Relaxed structures from a DFT study of a vacancy of In next to interstitial H in InGaAs2 (P-4m2)

They can include metastable forms and reference structures, such as a clean host or a free molecule. Learned potentials proposed many of the starting structures, and made any amorphous part.

A periodic cell (As128Ga64HIn63), relaxed in r2SCAN:
256
Lattice="-16.6122 0 11.8448 16.6122 0 11.8448 0 16.6122 -11.8448" pbc="T T T"
As -0.009 14.526 -10.241
Ga -2.085 14.54 -8.875
As 2.047 16.589 -7.505
In -4.154 12.481 -5.908
In 0 12.457 -5.916
In -0.022 16.605 -5.905
As 4.168 14.564 -4.372
As 8.297 14.56 -4.369
As 0.026 6.229 -4.316
As -4.148 10.403 -4.309
As 0.006 10.379 -4.318
As 4.169 10.372 -4.32
As -8.316 14.525 -4.324
As -0.01 14.53 -4.314
As -4.169 14.555 -4.306
Ga -2.058 6.226 -2.956
Ga -6.234 10.394 -2.956
Ga -2.069 10.388 -2.954
Ga 2.088 10.382 -2.96
Ga -2.087 14.544 -2.952
Ga 6.228 14.536 -2.987
Ga 2.09 14.551 -2.988
Ga 10.365 14.55 -2.984
Ga -6.25 14.573 -2.938
As -2.076 8.305 -1.599
As 2.094 8.304 -1.597
As -6.238 12.478 -1.597
As -2.075 12.464 -1.591
As 2.091 12.472 -1.617
As 6.24 12.455 -1.611
As -10.446 16.483 -1.637
As 6.225 16.605 -1.608
In 0.003 4.145 0.007
In -4.159 4.156 0.001
In -8.307 8.338 0.002
In -4.158 8.3 -0.002
In 0.008 8.3 -0.009
In 4.161 8.286 0.017
In -4.16 12.451 -0.004
In 0.014 12.466 -0.011
In 4.161 12.458 -0.011
In 8.313 12.476 -0.004
In 12.454 12.472 -0.009
In -8.31 12.552 0.005
In -12.504 16.586 -0.021
In -4.192 16.596 -0.028
In 4.15 16.61 -0.006
In 16.59 16.597 -0.002
As -8.313 14.698 1.548
As 3.952 2.034 1.588
As -4.189 2.078 1.596
As -0.073 2.063 1.593
As -4.162 6.229 1.603
As -0.001 6.228 1.594
As 4.153 6.196 1.589
As -8.306 6.251 1.597
As -12.455 10.369 1.604
As -8.312 10.436 1.587
As -4.163 10.377 1.598
As 0.003 10.382 1.581
As 4.159 10.381 1.589
As 8.325 10.398 1.598
As 12.472 10.396 1.596
As -12.469 14.526 1.599
As -4.141 14.539 1.585
As 0.01 14.543 1.592
As 4.158 14.533 1.593
As 8.306 14.549 1.598
As 12.454 14.54 1.6
As 8.33 6.377 1.705
Ga -2.076 10.378 2.946
Ga 2.076 10.373 2.947
Ga -10.373 14.584 2.939
Ga -6.234 14.553 2.902
Ga 1.959 2.048 2.989
Ga -6.25 2.085 2.973
Ga -2.125 2.075 2.963
Ga -10.377 6.229 2.968
Ga -6.238 6.228 2.974
Ga -2.079 6.227 2.958
Ga 2.077 6.216 2.954
Ga 6.2 6.245 2.999
Ga -14.513 10.357 2.991
Ga -10.379 10.393 2.966
Ga -6.244 10.387 2.961
Ga 6.237 10.394 2.95
Ga 10.401 10.406 2.961
Ga 14.545 10.389 2.966
Ga -14.542 14.521 2.964
Ga -2.066 14.535 2.951
Ga 2.085 14.537 2.959
Ga 6.23 14.544 2.962
Ga 10.38 14.551 2.966
As -2.095 0.003 4.333
As 2.053 4.142 4.322
As 6.213 4.122 4.254
As -6.243 4.155 4.343
As -2.087 4.153 4.319
As -10.373 8.304 4.336
As -6.24 8.307 4.337
As -2.078 8.308 4.315
As 2.078 8.299 4.313
As 6.223 8.329 4.33
As 10.407 8.338 4.346
As -14.534 12.445 4.333
As 2.068 12.449 4.305
As -10.378 12.49 4.302
As -6.244 12.486 4.299
As -2.078 12.457 4.307
As 6.234 12.463 4.318
As 10.389 12.473 4.328
As 14.534 12.464 4.333
In 4.196 0.036 5.841
In -8.312 0.008 5.943
In -4.167 0.021 5.942
In 8.248 0.042 5.873
In 4.156 4.14 5.888
In 8.253 4.13 5.897
In -4.151 4.16 5.93
In -0.014 4.157 5.925
In 12.485 4.168 5.935
In -16.599 8.303 5.927
In -4.151 8.304 5.922
In 0.001 8.303 5.912
In 4.145 8.308 5.925
In 8.308 8.309 5.919
In 12.484 8.332 5.937
In -0.005 12.449 5.909
In 4.142 12.439 5.897
In -12.445 12.456 5.916
In -8.313 12.457 5.911
In -4.161 12.463 5.895
In 8.31 12.458 5.92
In 0.006 16.609 5.92
In -12.436 4.147 5.959
In -8.32 4.117 5.956
In -12.401 8.24 6
In -8.312 8.274 5.957
As -4.169 2.096 7.536
As -0.009 2.08 7.523
As 4.154 2.073 7.5
As 8.298 2.077 7.517
As 12.457 2.084 7.518
As -4.133 6.235 7.522
As 0.009 6.233 7.519
As 4.16 6.215 7.5
As 8.306 6.215 7.494
As 12.468 6.245 7.525
As -8.295 10.379 7.518
As -4.147 10.394 7.506
As 0.003 10.379 7.513
As 4.153 10.38 7.522
As 8.306 10.38 7.52
As -4.164 14.533 7.505
As -0.015 14.525 7.506
As 4.127 14.504 7.498
As -12.439 2.074 7.561
As -8.308 2.056 7.564
As -8.251 6.187 7.564
As -12.343 6.151 7.655
Ga 6.201 14.45 8.849
Ga -2.09 2.099 8.879
Ga 2.075 2.078 8.868
Ga 6.216 2.072 8.877
Ga 10.377 2.081 8.88
Ga 14.539 2.075 8.886
Ga -6.171 6.105 8.943
Ga -14.501 6.219 8.895
Ga -2.065 6.229 8.878
Ga 2.087 6.223 8.872
Ga 6.231 6.214 8.868
Ga 10.376 6.228 8.874
Ga -10.366 10.363 8.882
Ga -6.214 10.377 8.881
Ga -2.073 10.384 8.876
Ga 2.077 10.377 8.882
Ga 6.231 10.356 8.886
Ga -2.083 14.534 8.876
Ga 2.058 14.516 8.87
Ga -10.374 1.981 8.957
Ga -6.222 2.201 8.955
Ga -10.212 6.116 9.065
As -2.09 0.015 10.245
As 2.077 0.004 10.235
As 10.37 0.005 10.237
As -6.279 0.055 10.249
As -14.536 4.144 10.242
As 6.224 4.146 10.241
As 2.067 4.151 10.24
As 10.377 4.157 10.242
As 14.537 4.15 10.249
As -6.193 8.283 10.21
As -2.067 8.311 10.243
As 2.084 8.299 10.241
As 6.233 8.283 10.241
As 10.378 8.308 10.24
As 2.069 12.449 10.247
As -6.232 12.471 10.227
As -2.076 12.459 10.244
As -2.096 16.608 10.24
As 2.038 16.59 10.228
As -2.115 4.165 10.256
As -10.359 8.279 10.281
As 6.223 12.419 10.253
As -6.543 4.171 10.395
As -10.17 3.817 10.631
In -4.313 4.204 11.722
In -0.005 0.002 11.832
In 8.296 0.013 11.843
In 12.443 0.002 11.844
In -8.41 0.238 11.801
In -0.023 4.164 11.834
In 4.143 4.153 11.84
In 8.299 4.169 11.845
In -8.248 8.348 11.811
In -4.146 8.323 11.84
In 0.008 8.306 11.843
In 4.157 8.296 11.844
In -12.476 4.087 11.851
In 0 12.447 11.855
In 4.145 12.448 11.85
As -8.786 2.73 12.66
H -8.229 5.089 12.759
As -4.043 2.12 13.355
As 0.046 2.084 13.432
As 4.162 2.075 13.439
As 8.296 2.089 13.443
As -4.123 6.224 13.414
As 0.021 6.231 13.449
As 4.16 6.223 13.448
As 0.019 10.369 13.462
Ga -10.452 2.183 14.479
Ga -2.005 2.089 14.8
Ga 2.106 2.076 14.819
Ga 6.228 2.08 14.813
Ga -2.061 6.236 14.794
Ga 2.094 6.223 14.823
Ga -6.151 6.293 14.807
Ga -5.784 2.116 15.009
As -10.363 0.125 16.018
As -6.241 0.017 16.146
As -2.069 0.007 16.154
As 2.091 0 16.178
As 6.231 0.004 16.175
As 10.373 0.008 16.179
As 2.099 4.15 16.191
As -6.239 4.194 16.166
As -2.062 4.161 16.166
As 6.233 4.154 16.177
As -2.063 8.308 16.169
As 2.123 8.275 16.22
In -4.133 0.007 17.768
In 4.166 0.001 17.79
In 0.013 4.156 17.775
As -0.001 2.073 19.363
Ga 2.075 2.063 20.728

A periodic cell (As128Ga64HIn63), relaxed in HSE06:
256
Lattice="-16.6389 0 11.8528 16.6389 0 11.8528 0 16.6389 -11.8528" pbc="T T T"
In 0.001 16.636 -11.843
As -0.004 14.552 -10.249
Ga 2.081 14.556 -8.883
As -2.082 16.633 -7.523
In 0.002 8.321 -5.925
In -4.167 12.474 -5.918
In 0.001 12.464 -5.927
In 4.161 16.629 -5.922
As 0.044 6.251 -4.315
As -4.139 10.4 -4.311
As 0.045 10.389 -4.315
As 4.228 10.372 -4.305
As 4.168 14.546 -4.328
As -8.32 14.567 -4.314
As -4.158 14.563 -4.327
As 0.001 14.552 -4.338
As 8.319 14.562 -4.344
Ga -2.044 6.242 -2.952
Ga -6.232 10.402 -2.955
Ga -2.044 10.398 -2.954
Ga 2.083 14.547 -2.968
Ga 6.252 14.532 -2.956
Ga -10.403 14.573 -2.957
Ga -6.236 14.573 -2.957
Ga -2.075 14.564 -2.965
Ga 2.145 10.387 -2.948
As -1.986 8.32 -1.581
As 2.306 8.32 -1.556
As -6.233 12.488 -1.593
As -2.061 12.484 -1.595
As 2.103 12.473 -1.592
As 6.295 12.458 -1.587
As 2.073 16.625 -1.593
As 6.24 16.616 -1.59
As 10.398 16.616 -1.59
In 0.018 4.159 0.001
In -4.104 8.32 -0.011
In 0.139 8.321 -0.001
In 4.507 8.338 0.029
In -8.32 12.494 -0.008
In -4.147 12.487 -0.009
In 0.02 12.478 0
In 4.2 12.462 -0.015
In 12.438 12.462 -0.015
In -0.001 16.636 0.01
In 4.156 16.613 -0.001
In 8.319 16.588 0.007
In 12.482 16.613 -0.001
In 8.319 12.325 0.112
H 8.319 7.47 0.989
As 8.319 10.095 1.461
As -4.149 2.064 1.581
As 0.002 2.083 1.602
As 4.164 2.095 1.597
As -8.32 6.231 1.575
As -4.141 6.237 1.578
As 0.026 6.243 1.593
As 4.216 6.246 1.598
As -12.501 10.403 1.579
As -8.32 10.405 1.576
As -4.138 10.403 1.579
As 0.035 10.397 1.595
As 4.249 10.408 1.613
As 12.389 10.408 1.613
As 4.171 14.537 1.597
As 8.319 14.506 1.597
As 12.467 14.537 1.597
As -12.491 14.572 1.582
As -8.32 14.575 1.587
As -4.148 14.572 1.582
As 0.003 14.552 1.604
As 8.319 6.148 1.722
Ga -6.232 6.237 2.933
Ga -10.409 10.403 2.933
Ga -6.231 10.403 2.933
Ga 2.124 10.385 2.949
Ga 6.383 10.428 2.933
Ga 10.255 10.428 2.933
Ga 14.514 10.384 2.949
Ga -10.411 14.576 2.941
Ga -6.229 14.576 2.941
Ga -2.083 2.079 2.969
Ga 2.083 2.088 2.969
Ga 6.238 2.089 2.973
Ga -2.07 6.243 2.958
Ga 2.103 6.258 2.959
Ga -2.064 10.397 2.957
Ga 2.091 14.547 2.963
Ga 6.252 14.544 2.976
Ga 10.386 14.544 2.976
Ga 14.547 14.547 2.963
Ga -2.081 14.556 2.97
Ga 6.222 6.234 3.058
Ga 10.416 6.234 3.058
As 2.082 0.002 4.333
As -6.221 4.147 4.286
As -2.089 4.169 4.338
As 2.087 4.175 4.335
As -10.41 8.321 4.292
As -6.23 8.321 4.292
As -2.078 8.321 4.329
As 2.093 8.322 4.341
As -14.551 12.468 4.341
As -10.419 12.491 4.291
As -6.221 12.491 4.291
As -2.089 12.468 4.341
As 2.091 12.463 4.331
As 14.547 12.463 4.331
As 2.081 16.633 4.33
As 6.238 16.635 4.328
As 10.4 16.635 4.328
As 6.234 4.143 4.383
As 6.243 8.347 4.354
As 10.395 8.347 4.354
As 6.25 12.476 4.353
As 10.388 12.476 4.353
In -8.32 4.093 5.835
In -8.32 12.543 5.842
In -4.162 0.001 5.925
In -0.002 -0.002 5.924
In 8.319 0.007 5.926
In -12.457 4.176 5.935
In -4.183 4.176 5.935
In -0.007 4.174 5.929
In -12.468 8.323 5.914
In -8.32 8.324 5.867
In -4.172 8.323 5.914
In -0.003 8.321 5.928
In 4.17 8.324 5.945
In 8.319 8.31 5.947
In 12.468 8.324 5.945
In -12.458 12.46 5.94
In -4.182 12.46 5.94
In -0.002 12.464 5.926
In 4.166 12.474 5.935
In 8.319 12.488 5.95
In -4.162 16.629 5.931
In 8.319 16.627 5.921
In 4.144 4.154 5.961
In 8.319 4.155 5.971
In 12.494 4.154 5.961
As -8.32 6.185 7.377
As -8.32 10.453 7.388
As -12.477 2.087 7.517
As -8.32 2.075 7.504
As -4.163 2.087 7.517
As -0.004 2.084 7.516
As 4.153 2.064 7.537
As 8.319 2.067 7.543
As 12.485 2.064 7.537
As 4.137 6.244 7.543
As 12.501 6.244 7.543
As -12.417 6.267 7.538
As -4.223 6.267 7.538
As -0.045 6.251 7.538
As -4.229 10.372 7.547
As -0.045 10.389 7.538
As 4.138 10.4 7.542
As 8.319 10.398 7.538
As -4.169 14.546 7.525
As -0.002 14.553 7.515
As 4.157 14.563 7.525
As 8.319 6.241 7.553
Ga -14.556 2.089 8.886
Ga -10.394 2.093 8.88
Ga -6.246 2.093 8.88
Ga -2.084 2.089 8.886
Ga 2.069 2.069 8.896
Ga 6.235 2.061 8.904
Ga 10.403 2.061 8.904
Ga 2.043 6.242 8.9
Ga 6.226 6.235 8.906
Ga 10.412 6.235 8.906
Ga -14.494 6.255 8.905
Ga -10.281 6.277 8.856
Ga -6.359 6.277 8.856
Ga -2.146 6.255 8.905
Ga -10.277 10.391 8.877
Ga -6.362 10.391 8.877
Ga -2.146 10.387 8.905
Ga 2.044 10.398 8.899
Ga 6.231 10.402 8.898
Ga -6.253 14.533 8.897
Ga -2.083 14.547 8.885
Ga 2.074 14.564 8.888
As -10.387 4.188 10.228
As -6.253 4.189 10.228
As -10.4 0.019 10.26
As -6.24 0.019 10.26
As -2.074 0.009 10.256
As 6.232 4.148 10.263
As 10.406 4.148 10.263
As -14.538 4.167 10.261
As -2.102 4.167 10.261
As 2.061 4.155 10.259
As 14.577 4.155 10.259
As -9.817 8.321 10.252
As -6.823 8.321 10.252
As -2.307 8.32 10.297
As 1.985 8.32 10.272
As 6.212 8.32 10.267
As 10.426 8.32 10.267
As -6.296 12.458 10.266
As -2.104 12.473 10.261
As 2.06 12.484 10.258
As 6.232 12.488 10.26
As -2.074 16.625 10.26
In -12.485 0.018 11.848
In -4.155 0.018 11.848
In 4.145 4.149 11.848
In 8.319 4.136 11.849
In 12.493 4.149 11.848
In -12.451 4.17 11.848
In -8.32 4.172 11.824
In -4.189 4.17 11.848
In 4.103 8.32 11.842
In 8.319 8.318 11.842
In 4.146 12.487 11.844
In -8.32 0.025 11.856
In -0.018 4.159 11.854
In -4.507 8.338 11.881
In -0.14 8.321 11.852
In -0.021 12.478 11.853
As -4.165 2.095 13.45
As 4.148 2.064 13.434
As 8.319 2.05 13.436
As -0.027 6.243 13.446
As 4.14 6.237 13.431
As -0.036 10.397 13.447
As -8.32 2.11 13.454
As -0.003 2.083 13.455
As -4.217 6.246 13.451
Ga -6.239 2.089 14.826
Ga -2.084 2.088 14.822
Ga 2.083 2.079 14.821
Ga 6.23 2.059 14.793
Ga 10.408 2.059 14.793
Ga 2.069 6.243 14.811
Ga 6.231 6.237 14.786
Ga -2.104 6.258 14.811
Ga 2.063 10.397 14.809
As 6.22 4.147 16.139
As -10.4 0.004 16.182
As -6.239 0.004 16.182
As -2.083 0.002 16.186
As -6.235 4.143 16.236
As -2.088 4.175 16.188
As 2.089 4.169 16.191
As -2.093 8.322 16.194
As 2.078 8.321 16.182
In 0.001 -0.002 17.777
In 4.162 0.001 17.778
In 0.006 4.174 17.782
As 0.003 2.084 19.369
Ga -2.069 2.069 20.749
As 2.074 0.009 22.109

A periodic cell (As128Ga64HIn63), relaxed in HSE06:
256
Lattice="-16.6389 0 11.8528 16.6389 0 11.8528 0 16.6389 -11.8528" pbc="T T T"
As -0.004 14.558 -10.254
Ga 2.078 14.561 -8.888
As -2.082 16.637 -7.522
In -0.003 8.322 -5.925
In -0.004 12.477 -5.925
In 4.163 12.483 -5.926
In -4.164 16.635 -5.93
As 0.012 6.246 -4.324
As -4.156 10.402 -4.325
As 0.011 10.397 -4.325
As 4.172 10.396 -4.328
As -8.321 14.559 -4.328
As -4.165 14.553 -4.337
As -0.001 14.559 -4.332
As 4.164 14.558 -4.327
As 8.318 14.563 -4.333
Ga -2.071 6.243 -2.958
Ga 2.097 6.245 -2.955
Ga -6.242 10.401 -2.963
Ga -2.073 10.402 -2.96
Ga 2.096 10.402 -2.956
Ga 6.27 10.434 -2.968
Ga -10.4 14.562 -2.964
Ga -6.241 14.562 -2.964
Ga -2.084 14.558 -2.968
Ga 2.08 14.557 -2.964
Ga 6.245 14.553 -2.954
Ga 10.392 14.552 -2.954
As -2.05 8.322 -1.589
As 2.153 8.322 -1.581
As -6.239 12.482 -1.594
As -2.076 12.482 -1.594
As 2.086 12.481 -1.592
As 6.271 12.486 -1.577
As 2.077 16.635 -1.592
As 6.239 16.634 -1.59
As 10.398 16.634 -1.59
In 0 -0.001 0.002
In -4.157 4.156 0.001
In 0.003 4.161 0.002
In 4.162 4.167 0.005
In -4.143 8.322 -0.002
In 0.044 8.323 0.003
In 4.261 8.34 0.035
In -8.321 12.487 -0.003
In -4.158 12.483 -0.003
In 0.005 12.48 0
In 4.174 12.468 -0.006
In 12.462 12.468 -0.006
In 4.158 16.628 0.004
In 8.318 16.599 0.006
In 12.478 16.627 0.004
In 8.318 12.332 0.09
H 8.319 7.458 0.911
As 8.318 10.083 1.401
As -4.158 2.075 1.592
As 0 2.081 1.598
As 4.159 2.085 1.597
As -8.321 6.234 1.589
As -4.156 6.24 1.591
As 0.006 6.242 1.596
As 4.17 6.242 1.605
As -12.488 10.403 1.591
As -8.321 10.403 1.589
As -4.153 10.403 1.591
As 0.014 10.402 1.598
As 4.2 10.412 1.619
As 12.437 10.412 1.619
As 4.166 14.549 1.597
As 8.318 14.509 1.585
As 12.471 14.549 1.597
As -12.484 14.564 1.592
As -8.321 14.569 1.592
As -4.157 14.564 1.592
As 0.001 14.558 1.598
As 8.318 6.159 1.685
Ga 6.369 10.402 2.887
Ga 10.267 10.401 2.887
Ga -2.083 2.078 2.965
Ga 2.078 2.084 2.968
Ga 6.238 2.087 2.966
Ga -6.239 6.239 2.955
Ga -2.079 6.242 2.962
Ga 2.082 6.246 2.968
Ga 6.212 6.246 3.024
Ga 10.425 6.246 3.024
Ga -10.403 10.404 2.955
Ga -6.238 10.404 2.955
Ga -2.074 10.401 2.96
Ga 2.101 10.4 2.96
Ga 14.536 10.4 2.96
Ga 6.252 14.544 2.966
Ga 10.385 14.544 2.966
Ga -10.403 14.568 2.957
Ga -6.238 14.568 2.957
Ga -2.08 14.561 2.965
Ga 2.086 14.555 2.962
Ga 14.55 14.555 2.962
As 2.08 0.002 4.334
As -6.237 4.155 4.317
As -2.082 4.164 4.333
As 2.08 4.165 4.337
As -10.402 8.322 4.32
As -6.239 8.322 4.32
As -2.078 8.322 4.331
As 2.084 8.323 4.336
As 6.241 8.346 4.335
As 10.395 8.346 4.335
As -14.562 12.478 4.334
As -10.405 12.486 4.32
As -6.236 12.486 4.32
As -2.08 12.478 4.334
As 2.084 12.477 4.334
As 6.254 12.459 4.317
As 10.383 12.459 4.317
As 14.553 12.477 4.334
As 2.08 16.637 4.331
As 6.239 16.633 4.327
As 10.397 16.633 4.327
As 6.235 4.153 4.356
In -0.003 0 5.926
In 4.16 -0.001 5.929
In 8.318 0.003 5.928
In -8.321 4.14 5.899
In -12.473 4.159 5.925
In -4.168 4.159 5.925
In -0.004 4.164 5.931
In 4.151 4.159 5.944
In 8.318 4.16 5.949
In 12.486 4.159 5.944
In -12.477 8.325 5.919
In -8.321 8.328 5.911
In -4.164 8.325 5.919
In 0 8.322 5.927
In 4.167 8.326 5.929
In 8.318 8.312 5.929
In 12.469 8.326 5.929
In -8.321 12.502 5.904
In -4.165 12.483 5.927
In 0.001 12.477 5.928
In 4.176 12.47 5.914
In 8.318 12.483 5.923
In 12.46 12.47 5.913
In 4.162 16.635 5.923
In 8.318 16.632 5.923
As -12.48 2.079 7.518
As -8.321 2.077 7.515
As -4.161 2.079 7.518
As -0.003 2.081 7.522
As 4.156 2.075 7.53
As 8.318 2.075 7.532
As 12.48 2.075 7.53
As -12.469 6.25 7.521
As -8.321 6.226 7.479
As -4.172 6.25 7.521
As -0.015 6.246 7.528
As 4.153 6.246 7.529
As 8.318 6.242 7.536
As 12.484 6.246 7.529
As -8.321 10.42 7.486
As -4.174 10.396 7.525
As -0.014 10.397 7.528
As 4.154 10.402 7.528
As 8.318 10.399 7.521
As -4.166 14.558 7.526
As -0.001 14.559 7.521
As 4.162 14.553 7.516
Ga -14.558 2.082 8.889
Ga -10.4 2.078 8.883
Ga -6.242 2.078 8.883
Ga -2.083 2.082 8.889
Ga 2.075 2.077 8.895
Ga 6.237 2.075 8.899
Ga 10.399 2.075 8.899
Ga 14.561 2.077 8.895
Ga -10.367 6.239 8.872
Ga -6.274 6.238 8.872
Ga -2.099 6.245 8.898
Ga 2.069 6.243 8.895
Ga 6.234 6.239 8.898
Ga 10.403 6.239 8.898
Ga -6.273 10.434 8.885
Ga -2.098 10.402 8.897
Ga 2.07 10.402 8.893
Ga 6.239 10.401 8.89
Ga -2.082 14.557 8.889
Ga 2.082 14.558 8.885
As -10.407 4.165 10.245
As -6.234 4.165 10.245
As -10.32 8.332 10.221
As -6.321 8.332 10.221
As -10.4 0.005 10.259
As -6.241 0.005 10.259
As -2.081 0.001 10.256
As -14.554 4.162 10.26
As -2.087 4.162 10.26
As 2.074 4.16 10.259
As 6.236 4.157 10.262
As 10.4 4.157 10.262
As 14.563 4.16 10.259
As -2.156 8.322 10.271
As 2.047 8.322 10.263
As 6.23 8.322 10.262
As 10.407 8.322 10.262
As -6.273 12.486 10.276
As -2.089 12.481 10.261
As 2.073 12.482 10.259
As 6.237 12.482 10.258
As -2.08 16.635 10.261
In -8.321 4.165 11.817
In -12.482 0.006 11.852
In -8.321 0.014 11.855
In -4.159 0.006 11.852
In -0.003 -0.001 11.855
In 8.318 4.145 11.855
In -4.165 4.167 11.858
In -0.005 4.161 11.855
In 4.155 4.156 11.854
In -4.263 8.34 11.888
In -0.047 8.323 11.855
In 4.141 8.322 11.851
In 8.318 8.318 11.851
In -0.008 12.48 11.853
In 4.156 12.483 11.85
As -8.321 2.103 13.446
As 4.156 2.075 13.445
As 8.318 2.057 13.442
As -0.008 6.242 13.449
As 4.154 6.24 13.444
As -4.161 2.085 13.45
As -0.002 2.081 13.45
As -4.173 6.242 13.458
As -0.017 10.402 13.45
Ga -6.24 2.087 14.819
Ga -2.081 2.084 14.821
Ga 2.08 2.078 14.818
Ga 6.238 2.069 14.809
Ga 10.399 2.069 14.809
Ga -2.084 6.246 14.821
Ga 2.077 6.242 14.815
Ga 6.237 6.239 14.808
Ga 2.071 10.401 14.813
As -10.4 0.005 16.183
As -6.242 0.005 16.183
As -2.082 0.002 16.187
As -6.237 4.153 16.209
As -2.082 4.165 16.19
As 2.079 4.164 16.186
As 6.234 4.155 16.17
As -2.086 8.323 16.189
As 2.076 8.322 16.183
In -4.163 -0.001 17.782
In 0.001 0 17.779
In 0.002 4.164 17.784
As 0 2.081 19.375
As 2.079 0.001 22.109
